Relaxed surfaces of CuHfZr (C2/m)

Miller indices refer to the conventional cell with roughly a = 11.6 Å, b = 3.2 Å, c = 6.4 Å, beta = 105.9°. A slab's termination, or an adsorbate's site, needn't be the most stable one. Unless it was free, the lattice is the bulk crystal's, which may come from another functional.

A (100) slab (12 Cu, 12 Hf and 12 Zr atoms), relaxed in r2SCAN:
36
Lattice="3.1774 0 0 0 12.8059 0 0 0 31.8032" pbc="T T F"
Cu 0 1.569 7.707
Cu 0 4.751 7.677
Zr 1.589 3.167 9.278
Hf 1.589 6.33 9.321
Zr 1.589 9.577 9.324
Hf 1.589 12.795 9.331
Hf 0 7.966 11.337
Hf 0 1.563 11.383
Zr 0 4.773 11.438
Zr 0 11.171 11.406
Cu 1.589 0.09 13.113
Cu 1.589 6.519 13.096
Cu 1.589 9.428 13.084
Cu 1.589 3.018 13.173
Zr 0 4.774 14.802
Zr 0 11.148 14.811
Hf 0 1.541 14.88
Hf 0 7.971 14.853
Hf 1.589 3.173 16.923
Zr 1.589 6.372 16.992
Hf 1.589 9.549 16.95
Zr 1.589 12.746 17.001
Cu 0 1.696 18.631
Cu 0 4.624 18.69
Cu 0 8.092 18.719
Cu 0 11.001 18.707
Hf 1.589 3.151 20.42
Zr 1.589 6.349 20.397
Zr 1.589 12.747 20.365
Hf 1.589 9.555 20.466
Zr 0 1.547 22.525
Hf 0 4.725 22.472
Zr 0 7.943 22.479
Hf 0 11.191 22.482
Cu 1.589 3.146 24.096
Cu 1.589 12.769 24.126

A (100) slab (6 Cu, 6 Hf and 6 Zr atoms), relaxed in r2SCAN with the first 6 atoms held:
18
Lattice="3.1774 0 0 0 6.4029 0 0 0 30.0777" pbc="T T F"
Cu 1.589 0.119 13.078
Cu 1.589 3.024 13.147
Zr 0 4.768 14.804
Hf 0 1.548 14.874
Hf 1.589 3.166 16.929
Zr 1.589 6.349 17
Cu 0 4.976 7.649
Cu 0 1.398 7.676
Zr 1.589 3.188 9.18
Hf 1.589 6.379 9.315
Hf 0 1.606 11.347
Zr 0 4.765 11.411
Cu 0 1.695 18.661
Cu 0 4.594 18.722
Hf 1.589 3.126 20.44
Zr 1.589 6.341 20.362
Hf 0 4.75 22.396
Zr 0 1.515 22.475

A (20-1) slab (6 Cu, 6 Hf and 6 Zr atoms), relaxed in r2SCAN:
18
Lattice="3.1774 0 0 1.5887 7.3796 0 0 0 27.2786" pbc="T T F"
Zr 1.589 3.392 7.634
Hf 3.177 6.053 7.579
Cu 3.177 0.997 7.766
Cu 3.177 3.242 9.95
Zr 1.589 0.789 9.963
Hf 1.589 5.513 10.08
Hf 1.589 2.862 12.343
Cu 3.177 5.144 12.303
Zr 3.177 0.194 12.572
Zr 1.589 5.003 14.706
Hf 3.177 2.334 14.935
Cu 1.589 0.053 14.975
Hf 1.589 7.063 17.199
Cu 1.589 1.954 17.329
Zr 3.177 4.408 17.316
Cu 1.589 4.2 19.512
Zr 3.177 1.805 19.645
Hf 3.177 6.523 19.699

A (11-2) slab (10 Cu, 10 Hf and 10 Zr atoms), relaxed in r2SCAN:
30
Lattice="6.0089 0 0 2.6543 8.3743 0 0 0 24.2298" pbc="T T F"
Zr 2.388 4.613 7.648
Hf 4.035 0.391 7.723
Hf 1.14 1.67 7.676
Zr 5.418 5.835 7.687
Cu 3.063 7.396 7.681
Cu 4.744 3.066 7.839
Cu 5.588 1.184 9.757
Hf 6.405 3.81 9.837
Hf 3.092 2.426 9.856
Cu 3.915 5.017 9.905
Zr 7.523 6.67 9.851
Zr 4.641 7.921 9.857
Cu 4.744 3.175 11.943
Zr 4.015 0.357 12.102
Zr 1.148 1.642 12.128
Hf 2.295 4.53 12.138
Hf 5.522 5.843 12.092
Cu 3.073 7.198 12.286
Cu 3.902 5.356 14.325
Zr 3.176 2.453 14.373
Zr 6.304 3.703 14.378
Hf 7.421 6.563 14.393
Hf 4.726 7.947 14.374
Cu 5.584 0.815 14.473
Cu 3.073 7.307 16.391
Hf 1.128 1.608 16.507
Cu 4.755 2.978 16.548
Zr 2.399 4.539 16.542
Hf 4.024 0.329 16.554
Zr 5.429 5.761 16.582

A (001) slab (6 Cu, 6 Hf and 6 Zr atoms), relaxed in r2SCAN with the first 8 atoms held:
18
Lattice="3.1774 0 0 -1.5887 5.7951 0 0 0 32.2594" pbc="T T F"
Cu 1.589 5.368 12.433
Zr 0 3.301 13.663
Zr 1.589 0.758 14.59
Cu 1.589 4.486 15.819
Hf 0 2.37 16.708
Hf 0 5.748 17.708
Cu 1.589 3.632 18.596
Zr 0 1.565 19.826
Zr 0.002 5.087 7.627
Zr 1.591 2.555 8.433
Cu 0.001 0.457 9.632
Hf 0.001 4.106 10.56
Hf 1.59 1.691 11.539
Zr 0 4.789 20.713
Cu 1.588 2.839 21.992
Hf -0.001 0.586 22.802
Hf -0.001 4.028 23.87
Cu 1.588 1.781 24.591

A (310) slab (10 Cu, 10 Hf and 10 Zr atoms), relaxed in r2SCAN:
30
Lattice="6.4029 0 0 1.5714 7.3369 0 0 0 24.8816" pbc="T T F"
Hf 1.6 2.863 7.626
Zr 4.781 2.901 7.555
Zr 3.202 0.199 7.656
Hf 6.389 0.239 7.655
Cu 3.063 5.235 7.804
Cu 6.498 5.217 7.819
Cu 1.44 0.035 9.867
Cu 6.546 7.322 9.903
Hf 1.591 4.941 10.026
Zr 4.782 4.994 9.955
Zr 3.199 2.298 10.139
Hf 6.377 2.351 10.101
Hf 1.597 7.047 12.325
Zr 4.78 7.086 12.295
Cu 1.472 2.093 12.414
Cu 4.931 2.035 12.467
Zr 3.195 4.379 12.586
Hf 6.377 4.418 12.557
Zr 3.204 1.83 14.743
Hf 6.429 1.777 14.781
Zr 3.193 6.471 14.927
Hf 6.383 6.524 14.856
Cu 1.429 4.143 14.978
Cu 4.962 4.093 15.015
Cu 1.476 6.249 17.062
Cu 4.911 6.23 17.077
Zr 3.2 3.929 17.225
Hf 6.416 3.889 17.227
Zr 1.622 1.227 17.327
Hf 4.803 1.266 17.255

A (101) slab (10 Cu, 10 Hf and 10 Zr atoms), relaxed in r2SCAN:
30
Lattice="3.1774 0 0 0 14.6825 0 0 0 25.0007" pbc="T T F"
Zr 0 12.811 7.589
Zr 1.589 0.829 7.68
Hf 1.589 5.513 7.675
Hf 0 8.148 7.677
Cu 0 3.188 7.83
Cu 1.589 10.453 7.871
Cu 1.589 8.406 9.835
Cu 0 0.945 9.988
Zr 1.589 3.395 10.047
Hf 0 10.74 10.044
Hf 1.589 13.348 10.128
Zr 0 6.079 10.211
Hf 1.589 1.309 12.363
Zr 0 8.616 12.368
Cu 0 13.714 12.359
Hf 0 3.95 12.638
Cu 1.589 6.229 12.642
Zr 1.589 11.326 12.633
Zr 1.589 13.864 14.79
Hf 0 6.595 14.873
Zr 0 1.865 14.953
Cu 1.589 4.315 15.012
Hf 1.589 9.202 14.957
Cu 0 11.536 15.166
Cu 0 9.489 17.129
Cu 1.589 2.072 17.17
Zr 0 4.431 17.321
Hf 1.589 11.795 17.324
Hf 0 14.43 17.326
Zr 1.589 7.131 17.412

A (201) slab (8 Cu, 8 Hf and 8 Zr atoms), relaxed in r2SCAN with the first 10 atoms held:
24
Lattice="3.1774 0 0 -1.5887 9.7316 0 0 0 29.3228" pbc="T T F"
Hf 1.589 0.991 11.823
Hf 0 3.494 12.579
Cu 1.589 5.695 13.232
Zr 0 8.073 13.589
Zr 0 0.896 14.483
Cu 1.589 3.275 14.84
Hf 0 5.475 15.493
Hf 1.589 7.979 16.249
Cu 1.589 0.448 16.902
Zr 0 2.827 17.26
Cu 0 4.169 7.728
Hf 1.589 6.359 8.282
Hf 0 8.856 8.934
Cu 0 1.321 9.655
Zr 1.589 3.641 9.894
Zr 0 6.201 10.871
Cu 1.589 8.54 11.071
Zr 1.589 5.392 18.125
Cu 0 7.748 18.632
Hf 0 0.215 19.083
Hf 1.589 2.684 19.926
Cu 0 4.945 20.303
Zr 1.589 7.229 20.923
Zr 0 9.685 21.605

A (10-1) slab (10 Cu, 10 Hf and 10 Zr atoms), relaxed in r2SCAN with the first 10 atoms held:
30
Lattice="3.1774 0 0 0 11.6226 0 0 0 29.4327" pbc="T T F"
Cu 0 0.374 12.448
Cu 1.589 6.335 12.714
Zr 1.589 2.522 13.648
Hf 0 8.407 13.646
Hf 0 5.012 14.589
Zr 1.589 10.896 14.587
Cu 1.589 7.083 15.521
Cu 0 1.422 15.787
Hf 1.589 3.493 16.719
Zr 0 9.232 16.721
Zr 1.589 0.651 7.634
Hf 0 6.582 7.642
Hf 0 3.138 8.43
Zr 1.589 9.061 8.47
Cu 1.589 5.209 9.297
Cu 0 11.248 9.648
Hf 1.589 1.702 10.591
Zr 0 7.422 10.592
Zr 0 4.187 11.497
Hf 1.589 9.923 11.513
Hf 1.589 0.124 17.619
Zr 0 6.015 17.627
Cu 0 2.118 18.615
Cu 1.589 8.062 18.893
Zr 1.589 4.368 19.743
Hf 0 10.273 19.745
Zr 1.589 1.092 20.726
Hf 0 6.791 20.749
Cu 1.589 8.992 21.493
Cu 0 3.393 21.659

A (110) slab (10 Cu, 10 Hf and 10 Zr atoms), relaxed in r2SCAN with the first 10 atoms held:
30
Lattice="6.0089 0 0 -1.6744 6.1801 0 0 0 29.2435" pbc="T T F"
Cu 4.757 1.165 12.557
Cu 3.906 4.559 12.576
Zr 2.343 2.319 13.631
Hf 1.445 5.373 13.612
Hf 0.369 0.124 14.577
Zr -0.529 3.179 14.557
Cu 3.917 0.938 15.613
Cu 3.066 4.332 15.632
Zr 1.503 2.091 16.687
Hf 0.605 5.146 16.668
Zr 4.072 2.799 7.65
Hf 3.191 5.857 7.629
Zr 1.208 3.658 8.433
Hf 2.097 0.604 8.476
Cu -0.36 1.377 9.478
Cu -1.227 4.841 9.492
Zr 3.185 2.551 10.59
Hf 2.291 5.602 10.563
Hf 1.216 0.356 11.523
Zr 0.31 3.41 11.478
Zr 4.612 2.937 17.586
Hf 3.844 6.079 17.605
Cu 3.11 0.7 18.664
Cu 2.269 4.126 18.68
Zr 0.599 1.846 19.749
Hf -0.294 4.893 19.662
Zr 3.783 2.723 20.698
Hf 2.976 5.829 20.654
Cu 2.118 0.392 21.541
Cu 1.214 3.87 21.546

A (111) slab (10 Cu, 10 Hf and 10 Zr atoms), relaxed in r2SCAN:
30
Lattice="6.0089 0 0 -0.8343 7.0991 0 0 0 27.1193" pbc="T T F"
Zr 1.942 5.385 7.672
Hf 4.928 0.594 7.829
Cu 0.492 2.969 7.812
Hf 2.06 0.975 8.823
Cu -0.461 5.707 8.804
Zr 4.018 3.389 8.923
Zr 1.22 3.784 10.218
Cu 5.62 1.436 10.277
Hf 3.175 6.16 10.319
Cu 4.706 4.168 11.545
Hf 0.353 6.53 11.464
Zr 3.158 1.823 11.588
Zr 0.347 2.248 12.89
Cu 3.992 6.959 12.894
Hf 2.311 4.644 12.98
Hf -0.491 4.992 14.14
Zr 2.307 0.288 14.23
Cu 3.837 2.677 14.225
Zr 5.506 0.713 15.531
Cu 3.123 5.467 15.574
Hf 1.467 3.106 15.655
Cu 3.044 1.101 16.843
Hf 4.654 3.475 16.801
Zr 0.6 5.851 16.901
Zr 3.811 6.247 18.196
Hf 0.594 1.561 18.296
Cu 2.281 3.928 18.316
Hf 3.736 1.942 19.291
Cu 1.328 6.667 19.308
Zr -0.122 4.25 19.447

A (010) slab (14 Cu, 14 Hf and 14 Zr atoms), relaxed in r2SCAN:
42
Lattice="6.4029 0 0 3.1428 11.156 0 0 0 24.5323" pbc="T T F"
Cu 1.456 0.022 7.618
Hf 1.592 3.841 7.582
Zr 4.779 3.916 7.599
Zr 4.766 7.24 7.599
Hf 7.954 7.315 7.582
Cu 8.09 11.134 7.618
Zr 3.195 1.716 9.031
Zr 6.351 9.44 9.031
Hf 6.382 1.773 9.084
Cu 6.577 5.546 9.072
Cu 2.968 5.61 9.072
Hf 3.164 9.383 9.084
Hf 1.603 3.813 10.691
Zr 4.779 3.898 10.689
Zr 4.766 7.258 10.689
Hf 7.943 7.343 10.691
Cu 1.471 0.044 10.758
Cu 8.075 11.112 10.758
Zr 3.206 1.692 12.266
Hf 6.379 1.768 12.266
Cu 6.528 5.536 12.266
Cu 3.017 5.62 12.266
Hf 3.166 9.388 12.266
Zr 6.339 9.464 12.266
Cu 1.471 0.044 13.774
Hf 1.603 3.813 13.842
Zr 4.779 3.898 13.843
Zr 4.766 7.258 13.843
Hf 7.943 7.343 13.842
Cu 8.075 11.112 13.774
Hf 6.382 1.773 15.448
Hf 3.164 9.383 15.448
Zr 3.195 1.716 15.501
Cu 6.577 5.546 15.461
Cu 2.968 5.61 15.461
Zr 6.351 9.44 15.501
Cu 1.456 0.022 16.915
Zr 4.779 3.916 16.933
Zr 4.766 7.24 16.933
Cu 8.09 11.134 16.915
Hf 1.592 3.841 16.95
Hf 7.954 7.315 16.95

A (40-1) slab (10 Cu, 10 Hf and 10 Zr atoms), relaxed in r2SCAN:
30
Lattice="3.1774 0 0 1.5887 12.543 0 0 0 29.0601" pbc="T T F"
Zr 3.177 3.009 7.798
Cu 1.589 7.931 8.153
Hf 1.589 0.642 8.672
Hf 3.177 5.881 9.067
Cu 1.589 11.159 9.726
Zr 3.177 8.887 10.192
Zr 1.589 3.575 10.321
Cu 3.177 1.29 10.74
Hf 1.589 6.568 11.563
Hf 3.177 11.797 11.814
Cu 3.177 4.506 12.481
Zr 1.589 9.38 12.904
Zr 1.589 2.098 13.201
Cu 3.177 7.11 13.864
Hf 1.589 12.236 14.391
Hf 1.589 4.968 14.669
Cu 3.177 10.095 15.196
Zr 3.177 2.564 15.859
Zr 1.589 7.825 16.156
Cu 1.589 0.156 16.579
Hf 3.177 5.408 17.246
Hf 1.589 10.637 17.497
Cu 1.589 3.372 18.32
Zr 3.177 1.087 18.739
Zr 3.177 8.318 18.868
Cu 1.589 6.046 19.334
Hf 3.177 11.324 19.994
Hf 3.177 4.02 20.388
Cu 1.589 9.274 20.907
Zr 1.589 1.653 21.262

A (31-1) slab (10 Cu, 10 Hf and 10 Zr atoms), relaxed in r2SCAN:
30
Lattice="7.148 0 0 3.5263 6.6231 0 0 0 26.4081" pbc="T T F"
Zr 5.837 6.341 7.938
Cu 3.462 4.724 8.025
Hf 1.54 2.715 8.212
Hf 6.477 0.604 8.724
Cu 8.083 5.28 8.934
Zr 5.724 3.578 9.189
Zr 3.648 1.436 9.956
Cu 4.8 6.313 10.369
Hf 2.896 4.353 10.54
Hf 7.839 2.238 11.032
Cu 5.932 0.247 11.394
Zr 7.083 5.199 11.644
Zr 5.025 2.96 12.302
Cu 2.682 1.216 12.648
Hf 4.279 5.886 13.021
Hf 2.072 3.806 13.387
Cu 7.291 1.853 13.76
Zr 4.948 0.109 14.106
Zr 6.416 4.493 14.764
Cu 4.041 2.823 15.014
Hf 2.134 0.831 15.376
Hf 3.455 5.339 15.868
Cu 8.699 3.379 16.039
Zr 6.324 1.633 16.452
Zr 7.775 6.114 17.219
Cu 5.416 4.412 17.474
Hf 3.496 2.465 17.685
Hf 1.285 0.354 18.196
Cu 2.889 4.969 18.384
Zr 7.662 3.351 18.47
